Relaxed structures from a DFT study of these cases:
- MoO2Cl2 adsorbed on a full inhibitor layer of phenol (bound by phenol + OH* → C6H5O* + H2O; 3.6 per nm²) on amorphous Al2O3 with 7.2 OH per nm²
- the reaction [C6H5O]* + MoO2Cl2 → Cl* + [C6H5O]MoO2Cl at a full inhibitor layer of phenol (bound by phenol + OH* → C6H5O* + H2O; 3.6 per nm²) on amorphous Al2O3 with 7.2 OH per nm²
- the reaction O-H* + MoO2Cl2 → O-MoO2Cl* + HCl at a full inhibitor layer of phenol (bound by phenol + OH* → C6H5O* + H2O; 3.6 per nm²) on amorphous Al2O3 with 7.2 OH per nm²
- MoO2Cl2 adsorbed on a full inhibitor layer of phenol (bound by phenol + OH* → C6H5O* + H2O; 3.6 per nm²), less one molecule per cell, on amorphous Al2O3 with 7.2 OH per nm²
- the reaction O-H* + MoO2Cl2 → O-MoO2Cl* + HCl at a full inhibitor layer of phenol (bound by phenol + OH* → C6H5O* + H2O; 3.6 per nm²), less one molecule per cell, on amorphous Al2O3 with 7.2 OH per nm²
- the reaction [C6H5O]* + MoO2Cl2 → Cl* + [C6H5O]MoO2Cl at a full inhibitor layer of phenol (bound by phenol + OH* → C6H5O* + H2O; 3.6 per nm²), less one molecule per cell, on amorphous Al2O3 with 7.2 OH per nm²

They can include metastable forms and reference structures, such as a clean host or a free molecule. Learned potentials proposed many of the starting structures, and made any amorphous part.

A slab (Al36C24Cl2H30MoO63), relaxed in r2SCAN+rVV10 with the first 52 atoms held:
156
Lattice="10.3634 0 0 -0.0736 10.699 0 0 0 32.5" pbc="T T F"
H 0.559 4.656 6
H 9.607 0.713 6.199
H 5.632 10.403 6.731
O 0.467 5.129 6.829
O 9.748 10.666 6.761
H 9.216 6.821 7.071
O 5.081 10.394 7.52
H 5.85 3.325 7.611
H 1.074 0.032 7.696
O 8.667 6.339 7.703
O 9.895 2.857 7.856
O 7.309 9.059 7.923
O 7.394 1.112 8.008
O 5.21 2.731 8.013
O 2.407 3.369 8.13
Al 9.449 4.684 8.081
Al 1.776 5.05 8.104
O 2.843 6.349 8.106
Al 8.641 10.293 8.097
O 1.708 0.529 8.281
Al 1.059 2.227 8.485
Al 5.694 1.061 8.626
O 7.882 4.029 8.639
O 9.609 8.793 8.656
Al 8.473 2.212 8.85
Al 5.698 9.097 8.78
Al 8.071 7.672 8.858
O 3.776 9.044 9.201
Al 3.864 3.176 9.336
O 0.419 4.942 9.326
O 9.387 0.712 9.424
Al 3.141 7.388 9.432
O 4.031 1.361 9.509
O 6.329 7.542 9.528
Al 2.936 10.63 9.5
O 5.972 10.427 9.972
Al 6.879 4.149 10.114
O 0.801 2.328 10.245
O 5.134 4.168 10.174
Al 10.305 8.272 10.16
O 1.593 7.613 10.329
O 9.011 7.104 10.36
O 7.605 2.534 10.503
O 2.728 4.054 10.619
Al 0.226 0.58 10.739
O 4.096 6.629 10.674
Al 0.954 4.024 10.781
O 1.936 10.629 10.955
O 7.274 5.504 11.122
Al 5.875 6.843 11.183
O 9.971 9.604 11.252
Al 4.009 4.947 11.604
Al 5.875 10.12 11.636
Al 8.892 5.923 11.701
O 10.083 4.573 11.955
Al 8.002 1.813 12.095
Al 2.008 7.287 12.094
O 9.721 1.306 12.184
O 6.373 8.454 12.177
O 4.385 10.55 12.506
O 6.876 0.534 12.594
O 2.497 5.658 12.601
O 5.233 5.975 12.621
O 0.307 7.468 12.698
Al 2.55 10.418 12.686
O 4.504 3.582 12.767
Al 10.113 9.167 12.907
O 2.751 8.559 13.079
O 7.581 3.099 13.183
O 2.301 1.474 13.293
O 8.653 5.95 13.509
O 0.901 10.268 13.535
Al 0.376 1.26 13.694
Al 3.521 2.56 13.782
Al 6 3.36 13.806
Al 9.753 4.38 13.841
Al 7.093 8.522 13.838
Al 5.386 0.248 14.027
O 8.836 8.649 13.973
O 0.152 2.885 14.327
Al 2.283 5.441 14.347
Al 5.145 6.17 14.326
O 5.065 1.914 14.493
Al 9.978 7.076 14.464
O 0.583 5.553 14.563
O 6.533 7.153 14.752
O 6.615 9.97 14.8
O 9.378 0.824 14.884
O 2.861 3.835 14.858
O 6.039 4.743 14.922
O 3.519 6.643 14.887
O 3.882 10.02 14.928
Al 2.847 8.387 14.957
Al 7.658 5.64 15.085
O 1.006 8.082 15.222
O 8.642 4.174 15.346
Al 9.216 2.508 15.672
H 2.51 3.523 15.725
Al 8.047 10.623 15.666
O 8.872 6.766 15.94
H 3.846 10.239 15.872
H 0.905 8.218 16.177
O 7.642 1.553 16.38
H 8.573 7.593 16.364
H 5.466 8.068 16.43
O 2.893 8.603 16.773
O 8.436 9.427 16.875
H 0.542 10.344 16.996
O 10.158 2.452 17.146
H 2.223 1.524 17.363
C 0.868 3.192 17.392
H 10.177 5.06 17.381
C 5.088 7.907 17.43
C 6.909 1.755 17.526
C 2.138 2.598 17.499
C 0.774 4.585 17.536
H 5.983 10.471 17.498
C 3.754 8.214 17.723
H 4.232 2.892 17.848
C 3.263 3.37 17.79
H 7.612 3.763 17.815
C 1.904 5.342 17.813
H 1.806 6.416 17.917
C 6.111 0.724 18.019
C 3.156 4.746 17.958
C 9.145 9.673 18.021
C 0.093 10.142 17.963
H 6.955 7.139 18.149
C 6.992 2.965 18.206
H 4.031 5.345 18.176
C 5.933 7.397 18.405
H 1.88 0.07 19.086
C 3.324 8.087 19.052
C 0.79 10.396 19.138
C 5.44 0.886 19.226
O 8.581 5.649 19.202
H 2.301 8.344 19.295
H 7.524 9.1 19.3
C 8.547 9.448 19.262
C 6.306 3.119 19.406
H 4.847 0.063 19.61
C 5.49 7.231 19.713
C 5.542 2.08 19.929
H 6.362 4.067 19.929
C 4.185 7.601 20.027
C 9.256 9.696 20.428
C 0.2 10.171 20.374
Cl 9.839 2.97 20.531
H 6.153 6.834 20.473
Mo 9.358 5.156 20.612
H 5.016 2.211 20.866
Cl 0.784 6.454 21.014
H 3.824 7.495 21.045
H 0.751 10.367 21.286
H 8.779 9.524 21.386
O 8.256 5.4 21.854

A slab (Al36C24Cl2H30MoO63), relaxed in r2SCAN+rVV10 with the first 52 atoms held:
156
Lattice="10.3634 0 0 -0.0736 10.699 0 0 0 32.5" pbc="T T F"
H 0.559 4.656 6
H 9.607 0.713 6.199
H 5.632 10.403 6.731
O 0.467 5.129 6.829
O 9.748 10.666 6.761
H 9.216 6.821 7.071
O 5.081 10.394 7.52
H 5.85 3.325 7.611
H 1.074 0.032 7.696
O 8.667 6.339 7.703
O 9.895 2.857 7.856
O 7.309 9.059 7.923
O 7.394 1.112 8.008
O 5.21 2.731 8.013
O 2.407 3.369 8.13
Al 9.449 4.684 8.081
Al 1.776 5.05 8.104
O 2.843 6.349 8.106
Al 8.641 10.293 8.097
O 1.708 0.529 8.281
Al 1.059 2.227 8.485
Al 5.694 1.061 8.626
O 7.882 4.029 8.639
O 9.609 8.793 8.656
Al 8.473 2.212 8.85
Al 5.698 9.097 8.78
Al 8.071 7.672 8.858
O 3.776 9.044 9.201
Al 3.864 3.176 9.336
O 0.419 4.942 9.326
O 9.387 0.712 9.424
Al 3.141 7.388 9.432
O 4.031 1.361 9.509
O 6.329 7.542 9.528
Al 2.936 10.63 9.5
O 5.972 10.427 9.972
Al 6.879 4.149 10.114
O 0.801 2.328 10.245
O 5.134 4.168 10.174
Al 10.305 8.272 10.16
O 1.593 7.613 10.329
O 9.011 7.104 10.36
O 7.605 2.534 10.503
O 2.728 4.054 10.619
Al 0.226 0.58 10.739
O 4.096 6.629 10.674
Al 0.954 4.024 10.781
O 1.936 10.629 10.955
O 7.274 5.504 11.122
Al 5.875 6.843 11.183
O 9.971 9.604 11.252
Al 4.009 4.947 11.604
Al 5.876 10.117 11.638
Al 8.893 5.925 11.697
O 10.077 4.568 11.948
Al 8.005 1.812 12.095
Al 2.005 7.279 12.088
O 9.722 1.302 12.192
O 6.37 8.457 12.196
O 4.391 10.559 12.506
O 6.876 0.535 12.598
O 2.5 5.655 12.607
O 5.233 5.978 12.624
O 0.296 7.449 12.672
Al 2.558 10.421 12.68
O 4.501 3.581 12.769
Al 10.117 9.155 12.905
O 2.75 8.558 13.061
O 7.584 3.104 13.178
O 2.31 1.47 13.309
O 8.637 5.938 13.499
O 0.907 10.262 13.522
Al 0.385 1.249 13.702
Al 3.527 2.561 13.797
Al 6.002 3.365 13.8
Al 9.739 4.366 13.826
Al 7.088 8.533 13.868
Al 5.415 0.254 14.026
O 8.835 8.629 13.961
O 0.159 2.883 14.314
Al 5.137 6.183 14.328
Al 2.278 5.439 14.353
Al 9.965 7.055 14.44
O 5.079 1.918 14.497
O 0.574 5.536 14.549
O 6.509 7.171 14.793
O 6.656 10.002 14.829
O 9.417 0.818 14.924
O 2.88 3.843 14.881
O 6.035 4.75 14.915
O 3.51 6.652 14.896
Al 2.829 8.395 14.932
O 3.929 9.992 14.917
Al 7.651 5.631 15.076
O 0.979 8.069 15.163
O 8.643 4.165 15.344
Al 9.266 2.519 15.687
Al 8.087 10.627 15.726
H 2.553 3.541 15.762
O 8.861 6.753 15.919
H 3.875 10.22 15.856
H 0.874 8.279 16.104
H 8.557 7.606 16.292
O 7.728 1.565 16.454
O 2.755 8.679 16.716
H 5.339 8.007 16.812
O 8.492 9.356 16.862
O 10.248 2.521 17.139
C 0.952 3.267 17.406
H 10.253 5.133 17.385
H 2.286 1.586 17.482
C 0.851 4.66 17.547
C 7.032 1.805 17.618
C 2.213 2.666 17.57
H 5.979 10.584 17.578
C 4.845 8.14 17.771
C 3.496 8.517 17.815
C 3.327 3.439 17.904
H 7.909 3.74 17.938
C 1.967 5.417 17.877
H 4.288 2.958 18.025
H 1.864 6.49 17.999
C 6.181 0.822 18.113
C 3.212 4.816 18.064
C 9.037 9.34 18.113
H 9.605 0.743 18.189
C 7.224 2.992 18.318
H 4.075 5.417 18.325
H 8.761 7.212 18.343
C 9.522 10.498 18.722
C 9.101 8.128 18.809
H 6.596 7.656 18.906
C 5.552 7.939 18.952
C 2.89 8.719 19.064
H 1.85 9.023 19.092
C 5.541 1.013 19.331
C 6.575 3.173 19.534
H 4.892 0.233 19.711
C 5.74 2.187 20.048
C 10.009 10.449 20.022
H 6.737 4.093 20.084
O 9.467 4.703 20.079
C 9.583 8.097 20.111
C 4.941 8.115 20.188
C 3.607 8.513 20.232
O 1.018 2.804 20.401
H 0.093 0.66 20.472
H 9.597 7.151 20.636
C 10.032 9.254 20.732
H 5.237 2.337 20.995
Mo 0.301 4.14 21.116
H 5.503 7.961 21.101
H 3.116 8.669 21.187
Cl 1.835 5.734 21.504
H 0.041 9.225 21.749
Cl 9.691 3.484 23.036

A slab (Al36C24Cl2H30MoO63), relaxed in r2SCAN+rVV10 with the first 52 atoms held:
156
Lattice="10.3634 0 0 -0.0736 10.699 0 0 0 32.5" pbc="T T F"
H 0.559 4.656 6
H 9.607 0.713 6.199
H 5.632 10.403 6.731
O 0.467 5.129 6.829
O 9.748 10.666 6.761
H 9.216 6.821 7.071
O 5.081 10.394 7.52
H 5.85 3.325 7.611
H 1.074 0.032 7.696
O 8.667 6.339 7.703
O 9.895 2.857 7.856
O 7.309 9.059 7.923
O 7.394 1.112 8.008
O 5.21 2.731 8.013
O 2.407 3.369 8.13
Al 9.449 4.684 8.081
Al 1.776 5.05 8.104
O 2.843 6.349 8.106
Al 8.641 10.293 8.097
O 1.708 0.529 8.281
Al 1.059 2.227 8.485
Al 5.694 1.061 8.626
O 7.882 4.029 8.639
O 9.609 8.793 8.656
Al 8.473 2.212 8.85
Al 5.698 9.097 8.78
Al 8.071 7.672 8.858
O 3.776 9.044 9.201
Al 3.864 3.176 9.336
O 0.419 4.942 9.326
O 9.387 0.712 9.424
Al 3.141 7.388 9.432
O 4.031 1.361 9.509
O 6.329 7.542 9.528
Al 2.936 10.63 9.5
O 5.972 10.427 9.972
Al 6.879 4.149 10.114
O 0.801 2.328 10.245
O 5.134 4.168 10.174
Al 10.305 8.272 10.16
O 1.593 7.613 10.329
O 9.011 7.104 10.36
O 7.605 2.534 10.503
O 2.728 4.054 10.619
Al 0.226 0.58 10.739
O 4.096 6.629 10.674
Al 0.954 4.024 10.781
O 1.936 10.629 10.955
O 7.274 5.504 11.122
Al 5.875 6.843 11.183
O 9.971 9.604 11.252
Al 4.009 4.947 11.604
Al 5.875 10.116 11.637
Al 8.893 5.924 11.698
O 10.077 4.566 11.952
Al 8.005 1.811 12.095
Al 2.005 7.282 12.087
O 9.723 1.302 12.195
O 6.371 8.456 12.195
O 4.391 10.56 12.505
O 6.879 0.531 12.598
O 2.499 5.658 12.602
O 5.233 5.979 12.624
O 0.297 7.451 12.676
Al 2.556 10.421 12.68
O 4.506 3.58 12.764
Al 10.115 9.156 12.906
O 2.751 8.559 13.061
O 7.585 3.102 13.177
O 2.308 1.467 13.305
O 8.637 5.941 13.5
O 0.905 10.262 13.526
Al 0.383 1.25 13.706
Al 3.529 2.556 13.784
Al 6.003 3.365 13.8
Al 9.741 4.364 13.831
Al 7.089 8.532 13.867
Al 5.416 0.252 14.027
O 8.836 8.633 13.966
O 0.158 2.881 14.331
Al 2.276 5.442 14.347
Al 5.137 6.182 14.328
Al 9.966 7.057 14.444
O 5.079 1.917 14.493
O 0.572 5.536 14.551
O 6.51 7.17 14.793
O 6.655 9.998 14.83
O 9.416 0.818 14.934
O 2.858 3.834 14.851
O 6.033 4.749 14.915
O 3.51 6.649 14.893
Al 2.835 8.395 14.932
O 3.932 9.992 14.915
Al 7.65 5.633 15.075
O 0.986 8.066 15.171
O 8.634 4.163 15.341
Al 9.252 2.519 15.696
H 2.474 3.51 15.698
Al 8.088 10.615 15.727
O 8.862 6.75 15.923
H 3.885 10.212 15.857
H 0.886 8.26 16.116
H 8.562 7.601 16.303
O 7.714 1.548 16.461
O 2.779 8.676 16.717
H 5.359 7.974 16.802
O 8.499 9.344 16.864
O 10.19 2.551 17.176
H 2.173 1.437 17.369
C 0.961 3.212 17.401
C 2.182 2.518 17.487
H 0.032 5.145 17.466
C 7.01 1.784 17.619
C 0.968 4.606 17.565
H 6.147 10.476 17.713
H 4.298 2.655 17.81
C 3.367 3.204 17.762
H 7.686 3.813 17.804
C 2.153 5.274 17.841
C 4.861 8.077 17.761
C 3.516 8.47 17.813
C 3.359 4.581 17.946
H 2.136 6.348 17.984
H 9.641 0.745 18.129
C 9.068 9.344 18.105
C 6.263 0.754 18.186
C 7.082 3.027 18.24
H 4.278 5.114 18.16
H 8.794 7.22 18.379
C 9.569 10.512 18.68
C 9.142 8.145 18.823
H 6.6 7.532 18.888
C 5.559 7.827 18.939
C 2.907 8.635 19.065
H 1.869 8.947 19.096
C 5.607 0.96 19.394
C 6.413 3.224 19.443
H 5.042 0.144 19.829
H 6.472 4.193 19.925
C 5.681 2.195 20.027
O 9.249 4.757 19.973
C 10.085 10.485 19.97
C 9.652 8.136 20.116
C 4.943 7.965 20.177
C 3.612 8.375 20.229
H 0.185 0.703 20.396
H 9.682 7.204 20.665
C 10.116 9.306 20.704
Cl 1.626 3.294 20.894
H 5.168 2.359 20.967
H 5.496 7.769 21.088
H 3.114 8.493 21.186
Mo 9.958 4.121 21.356
H 0.145 9.294 21.714
Cl 8.61 2.554 22.231
O 10.115 5.395 22.438

A slab (Al36C24H30O61), relaxed in r2SCAN+rVV10 with the first 52 atoms held:
151
Lattice="10.3634 0 0 -0.0736 10.699 0 0 0 30" pbc="T T F"
H 0.559 4.656 6
H 9.607 0.713 6.199
H 5.632 10.403 6.731
O 0.467 5.129 6.829
O 9.748 10.666 6.761
H 9.216 6.821 7.071
O 5.081 10.394 7.52
H 5.85 3.325 7.611
H 1.074 0.032 7.696
O 8.667 6.339 7.703
O 9.895 2.857 7.856
O 7.309 9.059 7.923
O 7.394 1.112 8.008
O 5.21 2.731 8.013
O 2.407 3.369 8.13
Al 9.449 4.684 8.081
Al 1.776 5.05 8.104
O 2.843 6.349 8.106
Al 8.641 10.293 8.097
O 1.708 0.529 8.281
Al 1.059 2.227 8.485
Al 5.694 1.061 8.626
O 7.882 4.029 8.639
O 9.609 8.793 8.656
Al 8.473 2.212 8.85
Al 5.698 9.097 8.78
Al 8.071 7.672 8.858
O 3.776 9.044 9.201
Al 3.864 3.176 9.336
O 0.419 4.942 9.326
O 9.387 0.712 9.424
Al 3.141 7.388 9.432
O 4.031 1.361 9.509
O 6.329 7.542 9.528
Al 2.936 10.63 9.5
O 5.972 10.427 9.972
Al 6.879 4.149 10.114
O 0.801 2.328 10.245
O 5.134 4.168 10.174
Al 10.305 8.272 10.16
O 1.593 7.613 10.329
O 9.011 7.104 10.36
O 7.605 2.534 10.503
O 2.728 4.054 10.619
Al 0.226 0.58 10.739
O 4.096 6.629 10.674
Al 0.954 4.024 10.781
O 1.936 10.629 10.955
O 7.274 5.504 11.122
Al 5.875 6.843 11.183
O 9.971 9.604 11.252
Al 4.009 4.947 11.604
Al 5.875 10.12 11.636
Al 8.892 5.923 11.701
O 10.085 4.574 11.957
Al 8.002 1.814 12.095
Al 2.008 7.288 12.095
O 9.721 1.307 12.184
O 6.372 8.453 12.176
O 4.383 10.549 12.504
O 6.875 0.536 12.592
O 2.496 5.658 12.601
O 5.233 5.974 12.62
O 0.308 7.469 12.702
Al 2.549 10.418 12.688
O 4.502 3.582 12.767
Al 10.111 9.167 12.907
O 2.752 8.558 13.081
O 7.579 3.1 13.182
O 2.3 1.474 13.294
O 8.655 5.95 13.51
O 0.9 10.268 13.534
Al 0.376 1.26 13.693
Al 3.517 2.564 13.785
Al 5.998 3.358 13.805
Al 9.757 4.381 13.844
Al 7.09 8.521 13.838
Al 5.379 0.249 14.024
O 8.834 8.649 13.972
O 0.156 2.886 14.327
Al 2.284 5.443 14.347
Al 5.145 6.167 14.325
O 5.062 1.914 14.493
Al 9.981 7.076 14.47
O 0.585 5.553 14.573
O 6.53 7.154 14.755
O 6.608 9.97 14.794
O 9.376 0.827 14.879
O 2.865 3.841 14.863
O 6.04 4.742 14.921
O 3.521 6.642 14.888
O 3.873 10.024 14.927
Al 2.852 8.384 14.959
Al 7.659 5.638 15.081
O 1.011 8.08 15.228
O 8.645 4.175 15.348
Al 9.223 2.508 15.675
H 2.535 3.536 15.745
Al 8.04 10.628 15.654
O 8.866 6.771 15.944
H 3.836 10.249 15.869
H 0.918 8.197 16.186
H 8.563 7.608 16.347
O 7.639 1.558 16.371
H 5.49 8.039 16.483
O 2.909 8.592 16.774
O 8.421 9.431 16.862
H 0.543 10.305 16.932
O 10.154 2.447 17.152
H 2.245 1.571 17.266
C 0.849 3.198 17.431
H 5.883 10.514 17.389
C 6.906 1.747 17.518
C 2.138 2.633 17.467
C 5.095 7.907 17.48
H 10.101 5.023 17.612
C 0.72 4.571 17.681
C 3.754 8.217 17.742
H 4.235 2.963 17.786
C 3.252 3.417 17.779
H 7.728 3.688 17.918
C 0.097 10.152 17.909
C 6.047 0.739 17.953
C 3.109 4.776 18.03
C 1.835 5.341 17.97
C 9.141 9.712 17.996
H 1.711 6.401 18.154
C 7.05 2.915 18.261
H 3.973 5.387 18.26
H 6.958 7.194 18.256
C 5.926 7.439 18.489
H 1.899 0.104 18.994
C 3.299 8.119 19.066
C 0.804 10.449 19.068
C 5.367 0.88 19.157
C 8.543 9.559 19.246
H 2.271 8.377 19.285
H 7.512 9.238 19.303
H 4.727 0.073 19.496
C 6.358 3.048 19.458
C 5.46 7.309 19.792
C 5.524 2.034 19.917
H 6.476 3.957 20.037
C 4.144 7.67 20.07
C 0.214 10.296 20.315
C 9.263 9.85 20.396
H 6.112 6.949 20.578
H 4.992 2.148 20.852
H 3.763 7.587 21.082
H 0.771 10.53 21.214
H 8.785 9.736 21.362

A slab (Al36C24H30O61), relaxed in r2SCAN+rVV10 with the first 52 atoms held:
151
Lattice="10.3634 0 0 -0.0736 10.699 0 0 0 30" pbc="T T F"
H 0.559 4.656 6
H 9.607 0.713 6.199
H 5.632 10.403 6.731
O 0.467 5.129 6.829
O 9.748 10.666 6.761
H 9.216 6.821 7.071
O 5.081 10.394 7.52
H 5.85 3.325 7.611
H 1.074 0.032 7.696
O 8.667 6.339 7.703
O 9.895 2.857 7.856
O 7.309 9.059 7.923
O 7.394 1.112 8.008
O 5.21 2.731 8.013
O 2.407 3.369 8.13
Al 9.449 4.684 8.081
Al 1.776 5.05 8.104
O 2.843 6.349 8.106
Al 8.641 10.293 8.097
O 1.708 0.529 8.281
Al 1.059 2.227 8.485
Al 5.694 1.061 8.626
O 7.882 4.029 8.639
O 9.609 8.793 8.656
Al 8.473 2.212 8.85
Al 5.698 9.097 8.78
Al 8.071 7.672 8.858
O 3.776 9.044 9.201
Al 3.864 3.176 9.336
O 0.419 4.942 9.326
O 9.387 0.712 9.424
Al 3.141 7.388 9.432
O 4.031 1.361 9.509
O 6.329 7.542 9.528
Al 2.936 10.63 9.5
O 5.972 10.427 9.972
Al 6.879 4.149 10.114
O 0.801 2.328 10.245
O 5.134 4.168 10.174
Al 10.305 8.272 10.16
O 1.593 7.613 10.329
O 9.011 7.104 10.36
O 7.605 2.534 10.503
O 2.728 4.054 10.619
Al 0.226 0.58 10.739
O 4.096 6.629 10.674
Al 0.954 4.024 10.781
O 1.936 10.629 10.955
O 7.274 5.504 11.122
Al 5.875 6.843 11.183
O 9.971 9.604 11.252
Al 4.009 4.947 11.604
Al 5.886 10.117 11.64
Al 8.891 5.922 11.703
O 10.074 4.557 11.959
Al 8.007 1.813 12.089
Al 2 7.28 12.085
O 9.731 1.313 12.205
O 6.378 8.45 12.191
O 4.387 10.539 12.497
O 6.889 0.54 12.577
O 2.474 5.65 12.57
O 5.238 5.976 12.614
O 0.298 7.451 12.696
Al 2.551 10.4 12.692
O 4.476 3.609 12.807
Al 10.101 9.149 12.903
O 2.755 8.535 13.073
O 7.594 3.113 13.166
O 2.3 1.449 13.299
O 8.641 5.937 13.508
O 0.893 10.244 13.533
Al 0.385 1.234 13.713
Al 3.506 2.553 13.807
Al 6.005 3.351 13.79
Al 9.724 4.358 13.833
Al 7.082 8.521 13.868
Al 5.349 0.233 14.039
O 8.833 8.633 13.976
Al 2.273 5.399 14.309
Al 5.151 6.161 14.317
O 0.215 2.888 14.365
O 5.069 1.914 14.47
Al 9.98 7.062 14.471
O 0.571 5.53 14.565
O 2.604 3.723 14.827
O 6.51 7.159 14.795
O 6.617 9.997 14.787
H 1.666 3.35 14.923
O 6.047 4.735 14.902
O 3.511 6.566 14.855
Al 2.873 8.339 14.943
O 3.841 10.028 14.902
O 9.426 0.844 14.955
Al 7.653 5.628 15.078
O 1.027 8.058 15.232
O 8.643 4.147 15.338
Al 8.04 10.65 15.676
Al 9.269 2.52 15.767
O 8.861 6.745 15.936
H 3.86 10.172 15.864
H 0.859 8.298 16.159
H 8.519 7.57 16.329
O 7.666 1.555 16.421
O 3.211 8.523 16.695
O 8.34 9.388 16.833
H 0.483 10.255 16.95
C 6.579 1.845 17.216
O 10.291 2.504 17.167
H 1.674 6.375 17.193
H 5.796 10.509 17.237
C 5.668 0.838 17.528
H 7.121 3.896 17.477
H 9.377 4.949 17.608
C 6.371 3.139 17.667
C 3.305 7.686 17.743
C 0.127 9.754 17.846
C 2.449 6.592 17.923
C 9.163 9.325 17.914
C 4.51 1.155 18.229
C 10.205 3.114 18.361
C 5.208 3.446 18.36
H 3.807 0.365 18.466
C 9.679 4.405 18.495
C 4.261 2.463 18.628
H 4.934 8.796 18.583
H 5.036 4.463 18.692
C 4.27 7.95 18.724
C 0.958 9.592 18.949
H 1.992 9.904 18.883
C 2.547 5.805 19.064
H 7.64 8.444 19.131
C 8.675 8.766 19.095
H 3.348 2.712 19.155
H 1.864 4.974 19.19
H 0.715 1.457 19.398
C 0.307 2.454 19.504
C 9.577 4.993 19.749
H 9.17 5.993 19.827
C 4.354 7.163 19.864
C 3.49 6.088 20.045
C 0.479 9.031 20.124
C 9.512 8.632 20.193
H 5.099 7.395 20.617
C 0.215 3.06 20.75
C 10.022 4.329 20.886
H 3.552 5.474 20.935
H 1.138 8.898 20.972
H 9.124 8.201 21.109
H 0.573 2.528 21.625
H 9.947 4.795 21.86

A slab (Al36C24H30O61), relaxed in r2SCAN+rVV10 with the first 52 atoms held:
151
Lattice="10.3634 0 0 -0.0736 10.699 0 0 0 30" pbc="T T F"
H 0.559 4.656 6
H 9.607 0.713 6.199
H 5.632 10.403 6.731
O 0.467 5.129 6.829
O 9.748 10.666 6.761
H 9.216 6.821 7.071
O 5.081 10.394 7.52
H 5.85 3.325 7.611
H 1.074 0.032 7.696
O 8.667 6.339 7.703
O 9.895 2.857 7.856
O 7.309 9.059 7.923
O 7.394 1.112 8.008
O 5.21 2.731 8.013
O 2.407 3.369 8.13
Al 9.449 4.684 8.081
Al 1.776 5.05 8.104
O 2.843 6.349 8.106
Al 8.641 10.293 8.097
O 1.708 0.529 8.281
Al 1.059 2.227 8.485
Al 5.694 1.061 8.626
O 7.882 4.029 8.639
O 9.609 8.793 8.656
Al 8.473 2.212 8.85
Al 5.698 9.097 8.78
Al 8.071 7.672 8.858
O 3.776 9.044 9.201
Al 3.864 3.176 9.336
O 0.419 4.942 9.326
O 9.387 0.712 9.424
Al 3.141 7.388 9.432
O 4.031 1.361 9.509
O 6.329 7.542 9.528
Al 2.936 10.63 9.5
O 5.972 10.427 9.972
Al 6.879 4.149 10.114
O 0.801 2.328 10.245
O 5.134 4.168 10.174
Al 10.305 8.272 10.16
O 1.593 7.613 10.329
O 9.011 7.104 10.36
O 7.605 2.534 10.503
O 2.728 4.054 10.619
Al 0.226 0.58 10.739
O 4.096 6.629 10.674
Al 0.954 4.024 10.781
O 1.936 10.629 10.955
O 7.274 5.504 11.122
Al 5.875 6.843 11.183
O 9.971 9.604 11.252
Al 4.009 4.947 11.604
Al 5.885 10.117 11.639
Al 8.892 5.922 11.702
O 10.069 4.552 11.954
Al 8.008 1.816 12.09
Al 1.996 7.279 12.085
O 9.729 1.311 12.202
O 6.379 8.45 12.194
O 4.386 10.541 12.494
O 6.878 0.551 12.577
O 2.48 5.653 12.575
O 5.239 5.977 12.617
O 0.287 7.443 12.683
Al 2.553 10.403 12.688
O 4.481 3.61 12.81
Al 10.1 9.145 12.904
O 2.749 8.539 13.07
O 7.601 3.119 13.171
O 2.304 1.447 13.304
O 8.633 5.926 13.51
O 0.895 10.24 13.528
Al 0.382 1.226 13.712
Al 3.509 2.555 13.808
Al 6.009 3.355 13.797
Al 9.711 4.342 13.831
Al 7.081 8.517 13.873
Al 5.364 0.24 14.029
O 8.831 8.635 13.982
Al 2.269 5.409 14.315
Al 5.151 6.167 14.319
O 0.206 2.878 14.36
O 5.072 1.917 14.478
O 0.565 5.511 14.547
Al 9.979 7.042 14.46
O 2.61 3.729 14.832
O 6.511 7.159 14.807
O 6.621 10 14.781
O 9.414 0.829 14.937
H 1.677 3.355 14.941
O 6.045 4.738 14.914
O 3.511 6.579 14.867
Al 2.858 8.362 14.938
O 3.874 10.015 14.9
Al 7.663 5.627 15.093
O 1.016 8.035 15.209
O 8.64 4.133 15.357
Al 8.058 10.614 15.675
Al 9.28 2.505 15.763
O 8.88 6.734 15.932
H 3.849 10.194 15.856
H 0.85 8.149 16.162
H 8.594 7.582 16.331
O 7.682 1.525 16.441
O 3.115 8.59 16.702
O 8.403 9.323 16.803
O 0.03 2.481 17.089
C 6.619 1.817 17.266
H 5.808 10.486 17.3
H 7.141 3.88 17.45
C 5.723 0.811 17.624
H 3.72 6.175 17.557
C 6.434 3.111 17.731
C 2.485 7.925 17.69
H 6.885 7.512 17.927
C 2.88 6.635 18.066
C 8.074 9.29 18.129
H 1.089 9.522 18.059
C 1.395 8.518 18.344
C 4.641 1.112 18.441
C 0.102 2.565 18.417
H 1.594 1.037 18.527
C 5.346 3.402 18.545
H 9.239 0.37 18.615
H 9.054 4.166 18.621
C 7.269 8.26 18.614
H 3.963 0.315 18.728
C 4.443 2.409 18.901
H 5.21 4.414 18.909
C 8.537 10.275 18.996
C 0.98 1.718 19.106
C 2.199 5.961 19.07
C 9.69 3.467 19.152
H 2.497 4.953 19.34
C 0.728 7.838 19.36
H 3.597 2.638 19.535
C 1.126 6.56 19.726
H 10.256 8.315 19.859
C 6.938 8.221 19.964
H 6.304 7.424 20.333
C 8.199 10.231 20.341
C 1.037 1.734 20.492
C 9.752 3.476 20.539
H 0.603 6.024 20.507
C 7.401 9.203 20.833
H 8.643 0.309 20.999
H 1.703 1.05 21.006
H 9.13 4.172 21.092
C 0.236 2.609 21.221
H 7.137 9.175 21.882
H 0.268 2.61 22.303
